Relaxed surfaces of LaHfN2 (R-3m)

Miller indices refer to the conventional cell with roughly a = 3.4 Å, c = 17.1 Å. A slab's termination, or an adsorbate's site, needn't be the most stable one. Unless it was free, the lattice is the bulk crystal's, which may come from another functional.

A (10-14) slab with La2 beyond the crystal's formula (Hf8La10N16), relaxed in r2SCAN:
34
Lattice="3.3426 0 0 0 14.1286 0 0 0 25.6632" pbc="T T F"
La 1.671 1.826 7.718
La 1.671 9.423 7.864
N 0 11.233 7.944
N 0 0.095 8.083
Hf 1.671 12.701 8.238
La 0 4.062 10.179
N 1.671 1.859 10.321
N 1.671 12.923 10.271
Hf 0 0.388 10.359
N 1.671 6.032 10.351
La 0 10.791 10.51
Hf 0 7.454 10.676
N 1.671 8.942 10.75
N 0 0.464 12.532
Hf 1.671 1.974 12.636
N 0 3.473 12.845
La 1.671 5.483 12.832
N 0 7.492 12.818
La 1.671 12.547 12.832
Hf 1.671 8.992 13.027
N 0 10.501 13.131
N 1.671 2.024 14.913
Hf 0 3.511 14.988
La 0 0.174 15.153
N 1.671 4.933 15.312
N 1.671 9.107 15.342
Hf 0 10.578 15.305
N 1.671 12.171 15.392
La 0 6.903 15.484
Hf 1.671 12.393 17.426
N 0 10.87 17.58
N 0 13.861 17.719
La 1.671 1.543 17.799
La 1.671 9.139 17.945

A (10-14) slab with La2 beyond the crystal's formula (Hf8La10N16), relaxed in r2SCAN:
34
Lattice="3.3426 0 0 0 14.1286 0 0 0 27.7627" pbc="T T F"
La 0 10.994 7.777
La 1.671 8.495 10.079
N 0 10.754 10.069
La 1.671 1.537 10.162
N 0 3.552 10.212
Hf 1.671 5.028 10.43
N 0 6.553 10.382
Hf 1.671 12.247 10.463
N 0 13.719 10.482
N 1.671 5.172 12.468
N 1.671 12.259 12.545
Hf 0 6.726 12.615
La 0 10.191 12.634
La 0 3.121 12.74
N 1.671 8.196 12.738
Hf 0 13.807 12.734
N 1.671 1.148 12.816
N 0 6.76 14.947
La 1.671 4.787 15.023
Hf 1.671 8.23 15.029
N 0 13.84 15.024
Hf 1.671 1.182 15.147
La 1.671 11.846 15.129
N 0 9.778 15.218
N 0 2.737 15.295
Hf 0 2.881 17.333
N 1.671 8.318 17.281
Hf 0 9.79 17.3
N 1.671 1.355 17.38
N 1.671 4.356 17.551
La 0 6.371 17.601
N 1.671 11.282 17.694
La 0 13.542 17.684
La 1.671 11.043 19.986
